Relaxed structures: Cmce BaSiN2(010) on F-43m AlSb(110)

2 cells of BaSiN2(010) on 3 of AlSb(110), with [001] along [1-1-2]; the film is strained by −0.3% and −4.7% in the plane and +2.5% along its normal. The learned potential PET-MAD placed the film on the substrate, for up to three pairs of terminations. DFT then relaxed up to 6 Å on each side of the interface, with the rest of the substrate held and the rest of the film rigid, and the same atoms of each slab alone.

The strained slab of Cmce BaSiN2(010) alone (32 Ba, 64 N and 32 Si atoms), relaxed in r2SCAN+rVV10:
128
Lattice="4.3594 6.1652 0 -8.7189 6.1652 0 0 0 34.56" pbc="T T F"
Ba -2.594 4.104 6.64
Ba 2.166 6.211 6.64
Ba -6.953 7.187 6.64
Ba -2.193 9.293 6.64
N -0.608 2.289 7.417
N 1.966 3.617 7.389
N -0.216 5.157 7.387
N -4.967 5.372 7.417
N -2.394 6.7 7.389
N 0.18 8.024 7.417
N -4.575 8.239 7.387
N -4.18 11.107 7.417
Si 0.373 3.676 7.944
Si -0.801 6.638 7.944
Si -3.986 6.759 7.944
Si -5.161 9.72 7.944
Si -0.831 1.972 9.15
Si -5.191 5.055 9.15
Si 0.404 8.341 9.149
Si -3.955 11.424 9.149
N 0.145 3.354 9.67
N -4.214 6.437 9.67
N -0.572 6.959 9.67
N -4.932 10.042 9.67
N -0.212 0.533 9.779
N -2.393 2.073 9.781
N -4.572 3.615 9.779
N -6.753 5.155 9.781
Ba -2.098 4.807 10.5
Ba 1.671 5.505 10.499
Ba -6.457 7.889 10.5
Ba -2.688 8.588 10.499
Ba -0.504 2.441 12.42
Ba -4.863 5.523 12.42
Ba 0.076 7.866 12.418
Ba -4.283 10.948 12.418
N 1.963 3.611 13.152
N -2.764 3.857 13.239
N -0.214 5.156 13.155
N 2.337 6.449 13.239
N -2.397 6.694 13.152
N -7.123 6.94 13.239
N -4.574 8.238 13.155
N -2.022 9.531 13.239
Si 1.358 5.064 13.775
Si -1.787 5.243 13.775
Si -3.002 8.146 13.775
Si -6.146 8.326 13.775
Si -3.004 3.523 14.958
Si -7.363 6.606 14.958
Si 2.573 6.784 14.957
Si -1.786 9.867 14.957
N -2.024 4.907 15.493
N 1.598 5.398 15.493
N -6.384 7.99 15.493
N -2.761 8.48 15.493
N -0.215 0.535 15.582
N -2.399 2.069 15.578
N -4.575 3.618 15.582
N -6.758 5.152 15.578
Ba 0.074 3.243 16.315
Ba -4.285 6.325 16.315
Ba -0.504 7.065 16.314
Ba -4.863 10.148 16.314
Ba -2.683 3.982 18.247
Ba 2.256 6.324 18.245
Ba -7.043 7.065 18.247
Ba -2.104 9.407 18.245
N 1.965 3.615 18.983
N -0.217 5.153 18.979
N -2.394 6.697 18.983
N -4.576 8.235 18.979
N -0.584 2.316 19.067
N -4.944 5.399 19.067
N 0.157 7.99 19.066
N -4.202 11.072 19.066
Si 0.393 3.702 19.602
Si -0.822 6.605 19.602
Si -3.967 6.784 19.602
Si -5.181 9.688 19.602
Si -0.824 1.982 20.785
Si -5.184 5.065 20.785
Si 0.393 8.326 20.785
Si -3.966 11.408 20.785
N 0.155 3.366 21.32
N -4.204 6.449 21.32
N -0.581 6.939 21.321
N -4.941 10.022 21.321
N -0.219 0.528 21.405
N -2.395 2.077 21.41
N -4.579 3.61 21.405
N -6.755 5.159 21.41
Ba -2.105 4.784 22.142
Ba 1.676 5.524 22.141
Ba -6.465 7.867 22.142
Ba -2.683 8.606 22.141
Ba -0.507 2.429 24.07
Ba -4.866 5.511 24.07
Ba 0.084 7.892 24.065
Ba -4.275 10.974 24.065
N 1.967 3.62 24.756
N -0.212 5.162 24.757
N -2.393 6.702 24.756
N -4.572 8.244 24.757
N -2.751 3.884 24.889
N 2.326 6.442 24.887
N -7.11 6.966 24.889
N -2.033 9.524 24.887
Si 1.348 5.055 25.406
Si -1.771 5.268 25.408
Si -3.011 8.138 25.406
Si -6.131 8.351 25.408
Si -2.979 3.562 26.612
Si -7.339 6.644 26.612
Si 2.552 6.761 26.611
Si -1.807 9.844 26.611
N -1.998 4.953 27.137
N 1.571 5.37 27.137
N -6.357 8.035 27.137
N -2.788 8.453 27.137
N -0.214 0.541 27.177
N -2.398 2.077 27.178
N -4.573 3.624 27.177
N -6.757 5.159 27.178
Ba -0.024 3.114 28.012
Ba -4.383 6.197 28.012
Ba -0.399 7.212 28.018
Ba -4.759 10.294 28.018
